Relaxed structures from a DFT study of these cases:
- (benzene)(1,3-cyclohexadiene)ruthenium adsorbed on a full inhibitor layer of acetylacetone (enol) (bound by Hacac + NH2* → C5H7O2* + NH3; 3.4 per nm²) on amorphous Si3N4 with 4.3 NH2 and 4.3 NH per nm²
- the reaction [C5H7O2]* + Ru(C6H6)(chd) → [C5H7O2]Ru(C6H6)* + chd (Ru(C6H6)(chd) = (benzene)(1,3-cyclohexadiene)ruthenium) at a full inhibitor layer of acetylacetone (enol) (bound by Hacac + NH2* → C5H7O2* + NH3; 3.4 per nm²) on amorphous Si3N4 with 4.3 NH2 and 4.3 NH per nm²
- the reaction N-H* + Ru(C6H6)(chd) → N-Ru(C6H6)(chd·H)* (Ru(C6H6)(chd) = (benzene)(1,3-cyclohexadiene)ruthenium) at a full inhibitor layer of acetylacetone (enol) (bound by Hacac + NH2* → C5H7O2* + NH3; 3.4 per nm²) on amorphous Si3N4 with 4.3 NH2 and 4.3 NH per nm²
- the reaction Ru(C6H6)(chd) → Ru(C6H6)* + chd (Ru(C6H6)(chd) = (benzene)(1,3-cyclohexadiene)ruthenium) at a full inhibitor layer of acetylacetone (enol) (bound by Hacac + NH2* → C5H7O2* + NH3; 3.4 per nm²) on amorphous Si3N4 with 4.3 NH2 and 4.3 NH per nm²
- (benzene)(1,3-cyclohexadiene)ruthenium adsorbed on a full inhibitor layer of acetylacetone (enol) (bound by Hacac + NH2* → C5H7O2* + NH3; 3.4 per nm²), less one molecule per cell, on amorphous Si3N4 with 4.3 NH2 and 4.3 NH per nm²
- the reaction N-H* + Ru(C6H6)(chd) → N-Ru(C6H6)(chd·H)* (Ru(C6H6)(chd) = (benzene)(1,3-cyclohexadiene)ruthenium) at a full inhibitor layer of acetylacetone (enol) (bound by Hacac + NH2* → C5H7O2* + NH3; 3.4 per nm²), less one molecule per cell, on amorphous Si3N4 with 4.3 NH2 and 4.3 NH per nm²
- the reaction [C5H7O2]* + Ru(C6H6)(chd) → [C5H7O2]Ru(C6H6)* + chd (Ru(C6H6)(chd) = (benzene)(1,3-cyclohexadiene)ruthenium) at a full inhibitor layer of acetylacetone (enol) (bound by Hacac + NH2* → C5H7O2* + NH3; 3.4 per nm²), less one molecule per cell, on amorphous Si3N4 with 4.3 NH2 and 4.3 NH per nm²
- the reaction Ru(C6H6)(chd) → Ru(C6H6)* + chd (Ru(C6H6)(chd) = (benzene)(1,3-cyclohexadiene)ruthenium) at a full inhibitor layer of acetylacetone (enol) (bound by Hacac + NH2* → C5H7O2* + NH3; 3.4 per nm²), less one molecule per cell, on amorphous Si3N4 with 4.3 NH2 and 4.3 NH per nm²

They can include metastable forms and reference structures, such as a clean host or a free molecule. Learned potentials proposed many of the starting structures, and made any amorphous part.

A slab (C27H57N43O6RuSi31), relaxed in r2SCAN+rVV10 with the first 39 atoms held:
165
Lattice="10.7284 0 0 0.5929 10.8538 0 0 0 30" pbc="T T F"
H 2.188 4.547 6
H 5.754 2.33 6.18
H 10.494 4.261 6.169
H 3.997 7.335 6.398
H 6.981 8.052 6.417
H 3.483 2.948 6.589
H 6.258 10.457 6.727
H 5.228 4.859 6.786
Si 1.007 4.577 6.898
H 1.956 8.568 7.009
H 10.335 1.802 7.178
N 3.734 6.919 7.282
Si 5.192 1.868 7.478
N 3.711 2.662 7.536
N 8.811 6.255 7.483
H 2.967 10.382 7.474
N 5.474 0.144 7.553
H 8.732 0.884 7.606
H 11.187 8.916 7.608
N 0.959 6.191 7.706
Si 7.428 7.49 7.714
N 8.138 0.096 7.828
Si 4.791 5.75 7.882
Si 2.231 7.385 7.867
N 10.335 8.554 8.019
N 1.193 3.546 8.275
Si 10.277 6.88 8.401
N 3.258 10.443 8.433
Si 10.619 2.415 8.501
N 6.178 6.616 8.522
Si 6.697 0.455 8.707
N 6.376 2.136 8.839
Si 2.889 3.427 8.774
Si 9.291 9.658 8.783
Si 8.696 4.95 8.914
N 7.897 8.588 8.904
N 9.094 3.269 8.985
N 3.942 4.813 9.137
N 2.371 7.853 9.543
Si 2.262 0.801 9.614
N 0.539 1.136 9.56
Si 3.483 9.267 9.636
N 9.793 5.97 9.78
Si 7.491 3.024 9.868
N 7.275 4.74 9.897
N 3.079 2.273 10.006
N 4.986 8.644 9.997
Si 6.642 8.923 10.03
Si 6.429 6.2 10.212
N 7.108 10.529 10.34
N 9.651 10.503 10.324
Si 3.939 5.098 10.822
N 3.423 10.572 10.805
Si 10.526 0.27 10.908
Si 1.97 7.081 11.1
N 7.039 7.594 11.089
N 5.015 6.296 11.239
N 2.324 5.352 11.322
Si 10.032 5.758 11.438
N 7.773 2.474 11.508
Si 8.421 10.317 11.511
Si 3.69 2.447 11.622
N 4.678 3.796 11.603
Si 4.718 7.966 11.607
N 11.112 7.058 11.726
N 0.961 9.7 11.659
N 10.531 4.116 11.756
N 3.048 8.013 12.116
N 4.764 1.267 12.223
N 10.501 1.389 12.259
Si 9.43 2.801 12.298
Si 1.423 4.234 12.323
Si 4.394 10.712 12.251
Si 10.655 8.555 12.446
N 8.964 8.836 12.396
H 5.067 4.08 12.492
N 8.725 6.018 12.515
Si 7.918 7.493 12.522
N 2.245 2.727 12.584
N 5.292 9.286 12.592
Si 6.475 1.749 12.675
N 7.388 0.334 12.902
Si 2.159 9.358 12.871
Si 1.295 1.399 13.191
H 8.568 5.243 13.163
N 2.95 10.849 13.313
H 3.429 6.397 13.526
H 5.24 9.045 13.588
H 7.928 10.613 13.726
N 9.059 3.358 13.872
H 3.752 4.695 13.91
O 1.162 4.85 13.89
O 6.912 7.523 13.887
N 0.912 8.716 13.875
H 6.345 3.608 14.061
N 6.331 2.595 14.167
H 9.84 0.136 14.348
C 3.381 5.642 14.311
H 8.379 2.822 14.399
H 9.839 3.631 14.467
H 1.036 8.031 14.609
O 0.757 1.738 14.714
C 1.983 5.433 14.751
H 4.01 5.959 15.131
H 8.84 5.952 15.099
O 4.36 8.472 15.062
C 7.149 7.279 15.179
H 9.246 7.657 15.224
H 9.305 9.959 15.225
C 10.035 10.758 15.327
H 4.993 4.223 15.499
H 6.787 0.428 15.63
C 8.533 6.893 15.558
H 6.261 9.946 15.571
H 8.96 0.823 15.683
H 3.209 2.338 15.678
H 7.512 4.178 15.812
C 1.292 1.424 15.909
C 1.584 5.818 15.997
C 6.188 7.405 16.144
C 4.877 8.008 16.082
Ru 6.245 2.048 16.153
H 1.933 3.372 16.314
C 11.082 10.322 16.312
C 6.669 10.616 16.325
C 2.345 2.363 16.355
O 10.328 4.571 16.359
C 5.428 4.169 16.481
H 2.311 6.401 16.549
C 0.859 0.37 16.633
H 8.626 6.793 16.636
H 3.989 0.474 16.71
C 6.834 4.136 16.661
C 0.401 5.431 16.731
H 8.33 9.294 16.884
O 10.959 9.262 16.928
C 5.034 0.599 16.965
H 6.511 7.107 17.133
H 3.129 8.484 17.229
H 2.681 2.151 17.368
C 4.152 8.151 17.4
C 7.606 9.959 17.351
H 3.538 4.57 17.456
H 1.375 0.154 17.562
C 4.61 4.501 17.594
H 8.71 0.386 17.783
C 7.388 4.463 17.925
H 10.901 7.194 17.929
C 5.491 1.397 18.05
H 8.467 4.467 18.01
H 4.175 7.22 17.97
H 4.668 8.904 18.006
H 6.978 9.343 17.997
C 10.981 6.112 18.072
C 7.711 0.184 18.168
C 6.9 1.452 18.183
H 4.814 2.061 18.57
H 10.112 5.735 18.606
H 1.148 5.941 18.678
H 7.293 2.229 18.826
C 5.167 4.787 18.814
C 6.573 4.773 18.981
H 8.451 10.692 19.199
H 4.531 5.058 19.649
H 7.001 5.026 19.945

A slab (C27H57N43O6RuSi31), relaxed in r2SCAN+rVV10 with the first 39 atoms held:
165
Lattice="10.7284 0 0 0.5929 10.8538 0 0 0 30" pbc="T T F"
H 2.188 4.547 6
H 5.754 2.33 6.18
H 10.494 4.261 6.169
H 3.997 7.335 6.398
H 6.981 8.052 6.417
H 3.483 2.948 6.589
H 6.258 10.457 6.727
H 5.228 4.859 6.786
Si 1.007 4.577 6.898
H 1.956 8.568 7.009
H 10.335 1.802 7.178
N 3.734 6.919 7.282
Si 5.192 1.868 7.478
N 3.711 2.662 7.536
N 8.811 6.255 7.483
H 2.967 10.382 7.474
N 5.474 0.144 7.553
H 8.732 0.884 7.606
H 11.187 8.916 7.608
N 0.959 6.191 7.706
Si 7.428 7.49 7.714
N 8.138 0.096 7.828
Si 4.791 5.75 7.882
Si 2.231 7.385 7.867
N 10.335 8.554 8.019
N 1.193 3.546 8.275
Si 10.277 6.88 8.401
N 3.258 10.443 8.433
Si 10.619 2.415 8.501
N 6.178 6.616 8.522
Si 6.697 0.455 8.707
N 6.376 2.136 8.839
Si 2.889 3.427 8.774
Si 9.291 9.658 8.783
Si 8.696 4.95 8.914
N 7.897 8.588 8.904
N 9.094 3.269 8.985
N 3.942 4.813 9.137
N 2.371 7.853 9.543
Si 2.262 0.801 9.614
N 0.539 1.136 9.56
Si 3.483 9.267 9.636
N 9.793 5.97 9.78
Si 7.491 3.024 9.868
N 7.275 4.74 9.897
N 3.079 2.273 10.006
N 4.986 8.643 9.997
Si 6.642 8.923 10.03
Si 6.429 6.2 10.213
N 7.108 10.529 10.34
N 9.651 10.504 10.324
Si 3.939 5.098 10.822
N 3.423 10.572 10.805
Si 10.526 0.271 10.907
Si 1.97 7.081 11.099
N 7.04 7.594 11.089
N 5.015 6.296 11.238
N 2.324 5.352 11.321
Si 10.033 5.758 11.438
N 7.773 2.475 11.509
Si 8.421 10.318 11.51
Si 3.69 2.447 11.623
N 4.678 3.795 11.602
Si 4.718 7.966 11.607
N 11.112 7.058 11.725
N 0.961 9.7 11.658
N 10.532 4.116 11.757
N 3.048 8.014 12.115
N 4.764 1.267 12.224
N 10.501 1.39 12.259
Si 9.43 2.802 12.299
Si 1.424 4.235 12.323
Si 4.394 10.712 12.251
Si 10.655 8.555 12.445
N 8.965 8.837 12.395
H 5.073 4.079 12.489
N 8.725 6.018 12.515
Si 7.919 7.493 12.522
N 2.245 2.727 12.584
N 5.292 9.286 12.592
Si 6.474 1.748 12.677
N 7.387 0.334 12.902
Si 2.159 9.358 12.87
Si 1.295 1.399 13.191
H 8.571 5.245 13.165
N 2.95 10.849 13.313
H 3.433 6.401 13.526
H 5.241 9.045 13.587
H 7.928 10.611 13.726
N 9.058 3.359 13.872
H 3.758 4.697 13.899
O 1.168 4.852 13.89
O 6.913 7.525 13.887
N 0.913 8.716 13.874
H 6.348 3.609 14.061
N 6.333 2.596 14.17
H 9.838 0.131 14.34
C 3.388 5.642 14.307
H 8.368 2.831 14.394
H 9.835 3.629 14.471
H 1.035 8.033 14.61
O 0.755 1.736 14.714
C 1.992 5.432 14.75
H 4.02 5.955 15.127
H 8.842 5.96 15.106
O 4.358 8.471 15.057
C 7.151 7.286 15.18
H 9.248 7.666 15.223
H 9.298 9.959 15.218
C 10.031 10.755 15.32
H 4.971 4.21 15.511
H 6.767 0.436 15.628
C 8.536 6.902 15.56
H 6.243 9.952 15.596
H 8.958 0.822 15.674
H 3.207 2.329 15.692
H 7.497 4.192 15.797
C 1.286 1.421 15.91
C 1.595 5.816 15.998
C 6.19 7.414 16.144
C 4.877 8.011 16.079
Ru 6.245 2.054 16.159
H 1.928 3.37 16.309
C 11.076 10.318 16.305
C 6.661 10.625 16.341
C 2.337 2.361 16.361
O 10.332 4.578 16.355
C 5.417 4.162 16.488
C 0.851 0.366 16.632
H 2.324 6.394 16.551
H 8.628 6.809 16.639
C 6.827 4.148 16.651
C 0.41 5.431 16.73
H 3.987 0.488 16.751
H 8.332 9.308 16.881
O 10.953 9.256 16.919
C 5.036 0.611 16.992
H 6.513 7.121 17.135
H 3.126 8.486 17.222
H 2.663 2.154 17.378
C 4.149 8.153 17.395
C 7.613 9.973 17.355
H 3.536 4.55 17.484
H 1.364 0.149 17.562
C 4.611 4.494 17.609
H 8.722 0.4 17.767
C 7.392 4.486 17.908
H 10.91 7.19 17.933
H 8.472 4.503 17.978
H 4.169 7.221 17.964
H 4.663 8.904 18.004
H 6.994 9.356 18.01
C 5.507 1.412 18.068
C 10.994 6.109 18.074
C 7.727 0.2 18.162
C 6.919 1.47 18.18
H 4.836 2.076 18.596
H 10.127 5.728 18.61
H 1.163 5.939 18.677
H 7.32 2.25 18.814
C 5.179 4.791 18.821
C 6.587 4.793 18.972
H 8.476 10.712 19.193
H 4.55 5.06 19.662
H 7.023 5.055 19.93

A slab (C21H49N43O6RuSi31), relaxed in r2SCAN+rVV10 with the first 39 atoms held:
151
Lattice="10.7284 0 0 0.5929 10.8538 0 0 0 30" pbc="T T F"
H 2.188 4.547 6
H 5.754 2.33 6.18
H 10.494 4.261 6.169
H 3.997 7.335 6.398
H 6.981 8.052 6.417
H 3.483 2.948 6.589
H 6.258 10.457 6.727
H 5.228 4.859 6.786
Si 1.007 4.577 6.898
H 1.956 8.568 7.009
H 10.335 1.802 7.178
N 3.734 6.919 7.282
Si 5.192 1.868 7.478
N 3.711 2.662 7.536
N 8.811 6.255 7.483
H 2.967 10.382 7.474
N 5.474 0.144 7.553
H 8.732 0.884 7.606
H 11.187 8.916 7.608
N 0.959 6.191 7.706
Si 7.428 7.49 7.714
N 8.138 0.096 7.828
Si 4.791 5.75 7.882
Si 2.231 7.385 7.867
N 10.335 8.554 8.019
N 1.193 3.546 8.275
Si 10.277 6.88 8.401
N 3.258 10.443 8.433
Si 10.619 2.415 8.501
N 6.178 6.616 8.522
Si 6.697 0.455 8.707
N 6.376 2.136 8.839
Si 2.889 3.427 8.774
Si 9.291 9.658 8.783
Si 8.696 4.95 8.914
N 7.897 8.588 8.904
N 9.094 3.269 8.985
N 3.942 4.813 9.137
N 2.371 7.853 9.543
Si 2.254 0.795 9.612
N 0.533 1.136 9.564
Si 3.486 9.262 9.634
Si 7.504 3.03 9.841
N 9.79 5.962 9.794
N 7.272 4.738 9.887
N 3.065 2.267 10.001
N 4.986 8.636 10.012
Si 6.646 8.915 10.042
Si 6.427 6.198 10.214
N 7.106 10.531 10.347
N 9.649 10.508 10.326
Si 3.921 5.105 10.814
N 3.422 10.568 10.799
Si 10.526 0.266 10.914
Si 1.955 7.08 11.107
N 7.066 7.576 11.082
N 5.014 6.29 11.241
N 2.303 5.347 11.297
N 7.798 2.484 11.473
Si 10.017 5.765 11.462
Si 8.424 10.333 11.524
Si 3.654 2.446 11.617
N 4.645 3.789 11.576
Si 4.692 7.952 11.624
N 11.094 7.069 11.737
N 0.966 9.697 11.663
N 10.512 4.139 11.858
N 3.032 7.992 12.134
N 4.741 1.269 12.227
Si 4.384 10.696 12.243
N 10.493 1.377 12.273
Si 9.435 2.779 12.34
Si 1.441 4.252 12.366
N 8.95 8.868 12.404
Si 6.458 1.769 12.517
H 5.054 4.081 12.45
N 8.693 6.025 12.541
Si 7.9 7.521 12.541
Si 10.642 8.573 12.454
N 2.224 2.709 12.6
N 5.293 9.278 12.587
N 7.384 0.399 12.898
Si 2.153 9.338 12.893
Si 1.288 1.366 13.218
N 2.961 10.826 13.31
H 8.765 5.518 13.414
H 5.234 9.033 13.581
H 3.901 5.921 13.681
H 7.858 10.706 13.741
H 6.637 3.795 13.775
N 6.241 2.862 13.857
O 1.345 4.941 13.883
O 6.919 7.548 13.9
N 0.881 8.745 13.896
N 9.109 3.097 14.038
H 3.858 4.2 14.121
H 5.31 2.91 14.249
H 9.639 3.899 14.393
C 3.665 5.214 14.479
H 9.58 0.038 14.649
H 9.508 2.323 14.577
H 1.014 8.043 14.613
O 0.742 1.592 14.758
C 2.225 5.276 14.83
O 4.247 8.216 14.914
H 9.3 8.238 14.909
C 7.229 7.815 15.183
H 4.303 5.409 15.338
H 3.383 1.525 15.409
H 8.942 6.6 15.446
C 8.651 7.647 15.558
C 9.192 0.003 15.664
Ru 7.459 2.634 15.697
H 8.923 10.195 15.731
H 8.828 1.055 15.912
C 1.341 1.192 15.919
O 10.256 5.074 15.86
C 4.861 8.308 15.982
H 2.569 2.911 16.147
C 1.808 5.623 16.074
C 6.296 8.167 16.112
C 2.66 1.821 16.179
C 0.439 5.555 16.538
H 8.849 7.956 16.582
H 8.104 5.181 16.673
C 10.808 10.448 16.659
C 0.757 0.317 16.76
H 2.572 5.934 16.775
C 7.486 4.334 16.94
H 3.053 1.528 17.15
H 6.695 8.317 17.109
H 3.043 8.667 17.057
H 5.384 1.325 17.188
C 5.99 2.228 17.206
C 4.109 8.585 17.258
C 6.098 4.598 17.357
C 5.325 3.508 17.496
O 10.584 9.541 17.468
C 8.183 3.209 17.56
H 5.769 5.605 17.599
H 1.316 0.076 17.657
C 7.356 2.064 17.679
H 4.471 9.514 17.707
H 9.224 3.229 17.86
H 4.301 3.551 17.857
C 10.894 6.113 17.908
H 10.939 7.208 17.864
H 7.73 1.11 18.04
H 4.296 7.796 17.992
H 9.907 5.81 18.251
H 0.927 5.793 18.623

A slab (C21H49N43O6RuSi31), relaxed in r2SCAN+rVV10 with the first 39 atoms held:
151
Lattice="10.7284 0 0 0.5929 10.8538 0 0 0 30" pbc="T T F"
H 2.188 4.547 6
H 5.754 2.33 6.18
H 10.494 4.261 6.169
H 3.997 7.335 6.398
H 6.981 8.052 6.417
H 3.483 2.948 6.589
H 6.258 10.457 6.727
H 5.228 4.859 6.786
Si 1.007 4.577 6.898
H 1.956 8.568 7.009
H 10.335 1.802 7.178
N 3.734 6.919 7.282
Si 5.192 1.868 7.478
N 3.711 2.662 7.536
N 8.811 6.255 7.483
H 2.967 10.382 7.474
N 5.474 0.144 7.553
H 8.732 0.884 7.606
H 11.187 8.916 7.608
N 0.959 6.191 7.706
Si 7.428 7.49 7.714
N 8.138 0.096 7.828
Si 4.791 5.75 7.882
Si 2.231 7.385 7.867
N 10.335 8.554 8.019
N 1.193 3.546 8.275
Si 10.277 6.88 8.401
N 3.258 10.443 8.433
Si 10.619 2.415 8.501
N 6.178 6.616 8.522
Si 6.697 0.455 8.707
N 6.376 2.136 8.839
Si 2.889 3.427 8.774
Si 9.291 9.658 8.783
Si 8.696 4.95 8.914
N 7.897 8.588 8.904
N 9.094 3.269 8.985
N 3.942 4.813 9.137
N 2.371 7.853 9.543
Si 2.264 0.796 9.615
N 0.544 1.142 9.555
Si 3.49 9.26 9.63
Si 7.5 3.026 9.844
N 9.787 5.969 9.79
N 7.273 4.739 9.89
N 3.064 2.272 10.011
N 4.984 8.624 10.008
Si 6.641 8.919 10.036
Si 6.425 6.196 10.216
N 7.101 10.532 10.333
N 9.645 10.543 10.305
Si 3.936 5.09 10.828
N 3.433 10.56 10.801
Si 10.529 0.274 10.888
Si 1.968 7.075 11.105
N 7.045 7.585 11.09
N 2.316 5.345 11.316
N 5.017 6.285 11.252
Si 10.02 5.765 11.449
N 7.795 2.467 11.467
Si 8.426 10.351 11.499
Si 3.655 2.451 11.634
N 4.644 3.788 11.609
Si 4.716 7.949 11.628
N 0.975 9.686 11.583
N 11.111 7.058 11.739
N 10.508 4.127 11.82
N 3.045 7.993 12.14
N 4.738 1.27 12.238
N 10.497 1.364 12.264
Si 9.43 2.769 12.305
Si 1.426 4.242 12.343
N 8.973 8.87 12.33
Si 4.387 10.706 12.252
Si 10.648 8.581 12.407
Si 6.458 1.76 12.549
H 5.125 3.99 12.483
N 8.698 6.02 12.525
Si 7.943 7.526 12.511
N 2.214 2.72 12.614
N 5.274 9.282 12.591
Si 2.146 9.369 12.822
N 7.381 0.376 12.885
Si 1.274 1.378 13.231
N 2.943 10.835 13.297
H 8.934 5.652 13.442
H 5.71 9.266 13.511
H 3.786 5.917 13.716
H 7.762 10.652 13.692
N 6.218 2.858 13.844
N 0.878 8.805 13.844
O 1.225 4.947 13.871
O 7.082 7.739 13.918
N 9.086 3.126 13.965
H 7.096 3.219 14.212
H 9.725 3.817 14.346
H 6.276 5.296 14.338
H 3.748 4.333 14.485
H 1.008 8.094 14.549
H 9.457 0.133 14.599
H 9.117 2.315 14.575
H 5.62 2.498 14.578
C 3.47 5.382 14.617
O 0.783 1.647 14.787
C 1.999 5.522 14.776
C 6.782 7.213 15.101
H 7.815 5.368 15.19
C 6.786 5.733 15.197
O 6.362 10.155 15.161
O 9.885 6.091 15.262
H 3.402 1.027 15.382
H 9.364 9.574 15.381
H 3.997 5.804 15.47
C 9.651 10.622 15.542
H 8.158 0.326 15.81
C 1.454 6.213 15.821
C 1.345 1.111 15.933
H 2.887 2.587 16.044
C 10.771 6.46 16.04
C 2.776 1.504 16.144
H 6.308 5.397 16.116
H 0.227 3.944 16.19
C 6.489 8.011 16.163
C 6.47 9.461 16.177
H 2.147 6.626 16.545
C 10.647 10.725 16.642
C 1.395 10.833 16.56
H 8.54 3.521 16.748
H 3.122 1.2 17.132
H 6.328 7.506 17.107
C 10.674 3.599 17.173
H 2.029 10.201 17.18
C 10.413 7.197 17.3
H 9.357 7.461 17.291
H 11.008 8.101 17.433
H 5.698 0.3 17.468
C 9.322 3.312 17.468
C 6.625 10.119 17.522
Ru 10.607 1.491 17.693
H 7.69 10.111 17.79
H 1.995 3.56 17.875
O 10.295 10.439 17.89
C 0.967 3.35 18.14
H 10.616 6.549 18.159
H 6.086 9.583 18.305
C 9.03 2.719 18.715
H 8.027 2.369 18.923
C 0.661 2.879 19.441
C 10.063 2.479 19.67
H 1.429 2.747 20.189
H 9.809 1.964 20.588
